Relaxed surfaces of Sr5In2Al3Sn (P-6m2)

Miller indices refer to the conventional cell with roughly a = 6.0 Å, c = 11.0 Å. A slab's termination, or an adsorbate's site, needn't be the most stable one. Unless it was free, the lattice is the bulk crystal's, which may come from another functional.

A (0001) slab (3 Al, 2 In, 1 Sn and 5 Sr atoms), relaxed in RPBE with the first 6 atoms held:
11
Lattice="5.979 0 0 -2.9895 5.1779 0 0 0 24.517" pbc="T T F"
Sr 2.989 1.726 9.845
In 0 0 11.082
Sr 0 3.452 11.431
Al 1.588 0.917 13.331
Al 4.391 0.917 13.331
Al 2.989 3.344 13.331
Sr 0 0 7.591
Sn 0 3.452 8.11
Sr 0 3.452 15.033
In 0 0 15.765
Sr 2.989 1.726 16.548

A (0001) slab (3 Al, 2 In, 1 Sn and 5 Sr atoms), relaxed in RPBE with the first 7 atoms held:
11
Lattice="5.979 0 0 -2.9895 5.1779 0 0 0 24.517" pbc="T T F"
Sr 2.989 1.726 6.719
In 0 0 7.502
Sr 0 3.452 8.234
Al 1.588 0.917 9.936
Al 4.391 0.917 9.936
Al 2.989 3.344 9.936
Sr 0 3.452 11.836
In 0 0 12.274
Sr 2.989 1.726 13.777
Sn 0 3.452 15.257
Sr 0 0 15.835

A (0001) slab with H added as an adsorbate (3 Al, 1 H, 2 In, 1 Sn and 5 Sr atoms), relaxed in RPBE with the first 8 atoms held:
12
Lattice="5.979 0 0 -2.9895 5.1779 0 0 0 24.517" pbc="T T F"
Sr 0 0 6.341
Sn 0 3.452 6.86
Sr 2.989 1.726 8.595
In 0 0 9.832
Sr 0 3.452 10.181
Al 1.588 0.917 12.081
Al 4.391 0.917 12.081
Al 2.989 3.344 12.081
Sr -0.003 3.453 13.87
In -2.977 5.171 14.383
Sr 2.821 1.823 15.437
H 0.84 2.967 16.037

A (0001) slab with H added as an adsorbate (3 Al, 1 H, 2 In, 1 Sn and 5 Sr atoms), relaxed in RPBE with the first 8 atoms held:
12
Lattice="5.979 0 0 -2.9895 5.1779 0 0 0 24.517" pbc="T T F"
Sr 0 0 6.341
Sn 0 3.452 6.86
Sr 2.989 1.726 8.595
In 0 0 9.832
Sr 0 3.452 10.181
Al 1.588 0.917 12.081
Al 4.391 0.917 12.081
Al 2.989 3.344 12.081
Sr 0 3.49 13.802
In 0 0.056 14.564
Sr 2.989 1.837 15.325
H 0 1.934 15.676

A (0001) slab with H added as an adsorbate (3 Al, 1 H, 2 In, 1 Sn and 5 Sr atoms), relaxed in RPBE with the first 7 atoms held:
12
Lattice="5.979 0 0 -2.9895 5.1779 0 0 0 24.517" pbc="T T F"
Sr 2.989 1.726 6.719
In 0 0 7.502
Sr 0 3.452 8.234
Al 1.588 0.917 9.936
Al 4.391 0.917 9.936
Al 2.989 3.344 9.936
Sr 0 3.452 11.836
In 2.988 5.175 12.218
Sr 2.904 1.69 13.518
Sn -0.116 3.45 15.24
Sr 2.822 5.128 15.72
H 0.825 3.862 16.77
